Relaxed crystal structures

Bi3Ti3O11 (Pn-3), relaxed in r2SCAN:
{"group": "Pn-3", "origin": 2, "cell": {"a": 9.281}, "sites": [["Bi", "4b", 0, 0, 0], ["Bi", "8e", 0.3857, 0.3857, 0.3857], ["Ti", "12g", 0.0955, 0.75, 0.25], ["O", "8e", 0.1464, 0.1464, 0.1464], ["O", "12f", 0.6141, 0.25, 0.25], ["O", "24h", 0.039, 0.0788, 0.7558]]}

Bi3Ti3O11 (Pn-3), relaxed in PBEsol:
{"group": "Pn-3", "origin": 2, "cell": {"a": 9.245}, "sites": [["Bi", "4b", 0, 0, 0], ["Bi", "8e", 0.3866, 0.3866, 0.3866], ["Ti", "12g", 0.0956, 0.75, 0.25], ["O", "8e", 0.1461, 0.1461, 0.1461], ["O", "12f", 0.6136, 0.25, 0.25], ["O", "24h", 0.039, 0.0779, 0.755]]}

Bi3V3O11 (R-3), relaxed in r2SCAN:
{"group": "R-3", "cell": {"a": 13.166, "c": 16.214}, "sites": [["Bi", "3a", 0, 0, 0], ["Bi", "6c", 0, 0, 0.374], ["Bi", "9e", 0.5, 0, 0], ["Bi", "18f", 0.0602, 0.1791, 0.807], ["V", "18f", 0.052, 0.4453, 0.6937], ["V", "18f", 0.0561, 0.4611, 0.1972], ["O", "6c", 0, 0, 0.1452], ["O", "18f", 0.0027, 0.6455, 0.3913], ["O", "18f", 0.0042, 0.6445, 0.8969], ["O", "18f", 0.0678, 0.1396, 0.2835], ["O", "18f", 0.0762, 0.8697, 0.9621], ["O", "18f", 0.0792, 0.8616, 0.4601], ["O", "18f", 0.0891, 0.5434, 0.2889], ["O", "18f", 0.0943, 0.5549, 0.7959]]}

Bi3Re3O11 (Pn-3), relaxed in r2SCAN:
{"group": "Pn-3", "origin": 2, "cell": {"a": 9.383}, "sites": [["Bi", "4b", 0, 0, 0], ["Bi", "8e", 0.3819, 0.3819, 0.3819], ["Re", "12g", 0.1184, 0.75, 0.25], ["O", "8e", 0.1478, 0.1478, 0.1478], ["O", "12f", 0.5851, 0.25, 0.25], ["O", "24h", 0.0371, 0.102, 0.756]]}

Bi3Os3O11 (Pn-3), relaxed in r2SCAN:
{"group": "Pn-3", "origin": 2, "cell": {"a": 9.352}, "sites": [["Bi", "4b", 0, 0, 0], ["Bi", "8e", 0.3827, 0.3827, 0.3827], ["Os", "12g", 0.1163, 0.75, 0.25], ["O", "8e", 0.1477, 0.1477, 0.1477], ["O", "12f", 0.586, 0.25, 0.25], ["O", "24h", 0.0357, 0.1022, 0.7568]]}

Pb3Re3O11 (Pn-3), relaxed in r2SCAN:
{"group": "Pn-3", "origin": 2, "cell": {"a": 9.588}, "sites": [["Pb", "4b", 0, 0, 0], ["Pb", "8e", 0.379, 0.379, 0.379], ["Re", "12g", 0.1101, 0.75, 0.25], ["O", "8e", 0.1434, 0.1434, 0.1434], ["O", "12f", 0.6011, 0.25, 0.25], ["O", "24h", 0.0499, 0.1196, 0.7527]]}

Bi3Ti3O11 (P2/c), relaxed in r2SCAN:
{"group": "P2/n", "cell": {"a": 9.263, "b": 9.252, "c": 9.325, "beta": 89.98}, "sites": [["Bi", "2a", 0, 0, 0], ["Bi", "2b", 0.5, 0.5, 0], ["Bi", "4g", 0.3859, 0.3831, 0.383], ["Bi", "4g", 0.1155, 0.1078, 0.3845], ["Ti", "4g", 0.0942, 0.7512, 0.2549], ["Ti", "4g", 0.7472, 0.2475, 0.0962], ["Ti", "2f", 0.25, 0.102, 0.75], ["Ti", "2f", 0.25, 0.4099, 0.75], ["O", "4g", 0.1423, 0.1396, 0.1439], ["O", "4g", 0.3512, 0.3472, 0.1488], ["O", "4g", 0.6142, 0.2416, 0.2464], ["O", "4g", 0.244, 0.254, 0.615], ["O", "2e", 0.25, 0.6158, 0.25], ["O", "2e", 0.25, 0.8886, 0.25], ["O", "4g", 0.0396, 0.0765, 0.7575], ["O", "4g", 0.766, 0.0315, 0.076], ["O", "4g", 0.0729, 0.7714, 0.037], ["O", "4g", 0.4624, 0.4177, 0.7516], ["O", "4g", 0.7516, 0.4538, 0.0813], ["O", "4g", 0.4169, 0.7551, 0.0403]]}

Bi3Rh3O11 (Pn-3), relaxed in PBEsol:
{"group": "Pn-3", "origin": 2, "cell": {"a": 9.275}, "sites": [["Bi", "4b", 0, 0, 0], ["Bi", "8e", 0.385, 0.385, 0.385], ["Rh", "12g", 0.0921, 0.75, 0.25], ["O", "8e", 0.1467, 0.1467, 0.1467], ["O", "12f", 0.6094, 0.25, 0.25], ["O", "24h", 0.0388, 0.0822, 0.7557]]}

Bi3Rh3O11 (Pn-3), relaxed in r2SCAN:
{"group": "Pn-3", "origin": 2, "cell": {"a": 9.317}, "sites": [["Bi", "4b", 0, 0, 0], ["Bi", "8e", 0.3842, 0.3842, 0.3842], ["Rh", "12g", 0.0928, 0.75, 0.25], ["O", "8e", 0.1471, 0.1471, 0.1471], ["O", "12f", 0.6097, 0.25, 0.25], ["O", "24h", 0.039, 0.0821, 0.7562]]}

Bi3Co3O11 (Pn-3), relaxed in r2SCAN:
{"group": "Pn-3", "origin": 2, "cell": {"a": 8.958}, "sites": [["Bi", "4b", 0, 0, 0], ["Bi", "8e", 0.391, 0.391, 0.391], ["Co", "12g", 0.0966, 0.75, 0.25], ["O", "8e", 0.1446, 0.1446, 0.1446], ["O", "12f", 0.6162, 0.25, 0.25], ["O", "24h", 0.0393, 0.0882, 0.7562]]}

Bi3Pt3O11 (Pn-3), relaxed in r2SCAN:
{"group": "Pn-3", "origin": 2, "cell": {"a": 9.41}, "sites": [["Bi", "4b", 0, 0, 0], ["Bi", "8e", 0.3825, 0.3825, 0.3825], ["Pt", "12g", 0.0923, 0.75, 0.25], ["O", "8e", 0.1476, 0.1476, 0.1476], ["O", "12f", 0.6055, 0.25, 0.25], ["O", "24h", 0.0389, 0.0825, 0.7557]]}

Bi3Rh3O11 (P-3m1), relaxed in r2SCAN:
{"group": "P-3m1", "cell": {"a": 7.31, "c": 17.877}, "sites": [["Bi", "1b", 0, 0, 0.5], ["Bi", "2d", "1/3", "2/3", 0.1617], ["Bi", "3e", 0.5, 0, 0], ["Bi", "6i", 0.8371, 0.1629, 0.6672], ["Rh", "1a", 0, 0, 0], ["Rh", "2d", "1/3", "2/3", 0.6664], ["Rh", "3f", 0.5, 0, 0.5], ["Rh", "6i", 0.8339, 0.1661, 0.1651], ["O", "6i", 0.8623, 0.1377, 0.0554], ["O", "6i", 0.5334, 0.4666, 0.39], ["O", "6i", 0.1959, 0.8041, 0.7244], ["O", "6i", 0.1373, 0.8627, 0.1904], ["O", "6i", 0.807, 0.193, 0.5245], ["O", "6i", 0.4713, 0.5287, 0.8618], ["O", "2c", 0, 0, 0.3767], ["O", "2d", "1/3", "2/3", 0.0424], ["O", "2d", "1/3", "2/3", 0.284], ["O", "2d", "1/3", "2/3", 0.3714]]}

Bi3Rh3O11 (Pmn21), relaxed in r2SCAN:
{"group": "Pmn2_1", "cell": {"a": 3.925, "b": 5.463, "c": 19.861}, "sites": [["Bi", "2a", 0, 0.2097, 0], ["Bi", "2a", 0, 0.2476, 0.3875], ["Bi", "2a", 0, 0.7621, 0.1963], ["Rh", "2a", 0, 0.2875, 0.5677], ["Rh", "2a", 0, 0.2967, 0.8338], ["Rh", "2a", 0, 0.7782, 0.7033], ["O", "2a", 0, 0.0177, 0.8961], ["O", "2a", 0, 0.0825, 0.4871], ["O", "2a", 0, 0.1088, 0.7484], ["O", "2a", 0, 0.1764, 0.2017], ["O", "2a", 0, 0.4587, 0.6581], ["O", "2a", 0, 0.5002, 0.917], ["O", "2a", 0, 0.5752, 0.5135], ["O", "2a", 0, 0.6259, 0.7894], ["O", "2a", 0, 0.699, 0.3242], ["O", "2a", 0, 0.7155, 0.0776], ["O", "2a", 0, 0.9868, 0.6222]]}
